Relaxed crystal structures

RbTaO3 (R3m), relaxed in PBEsol:
{"group": "R3m", "cell": {"a": 5.698, "c": 6.984}, "sites": [["Rb", "3a", 0, 0, 0], ["Ta", "3a", 0, 0, 0.5074], ["O", "9b", 0.1675, -0.1675, 0.3264]]}

RbNbO3 (Amm2), relaxed in PBEsol:
{"group": "Amm2", "cell": {"a": 3.982, "b": 5.799, "c": 5.829}, "sites": [["Rb", "2a", 0, 0, 0], ["Nb", "2b", 0.5, 0, 0.5194], ["O", "2a", 0, 0, 0.4793], ["O", "4e", 0.5, 0.2573, 0.2293]]}

RbTaO3 (Amm2), relaxed in r2SCAN:
{"group": "Amm2", "cell": {"a": 4.017, "b": 5.743, "c": 5.755}, "sites": [["Rb", "2a", 0, 0, 0], ["Ta", "2b", 0.5, 0, 0.5129], ["O", "2a", 0, 0, 0.489], ["O", "4e", 0.5, 0.2538, 0.2372]]}

RbTaO3 (P4mm), relaxed in r2SCAN:
{"group": "P4mm", "cell": {"a": 3.829, "c": 5.527}, "sites": [["Rb", "1a", 0, 0, 0], ["Ta", "1b", 0.5, 0.5, 0.4929], ["O", "1b", 0.5, 0.5, 0.8165], ["O", "2c", 0.5, 0, 0.4055]]}

RbTaO3 (P4mm), relaxed in r2SCAN:
{"group": "P4mm", "cell": {"a": 4.017, "c": 4.118}, "sites": [["Rb", "1a", 0, 0, 0], ["Ta", "1b", 0.5, 0.5, 0.5178], ["O", "1b", 0.5, 0.5, 0.9742], ["O", "2c", 0.5, 0, 0.4851]]}
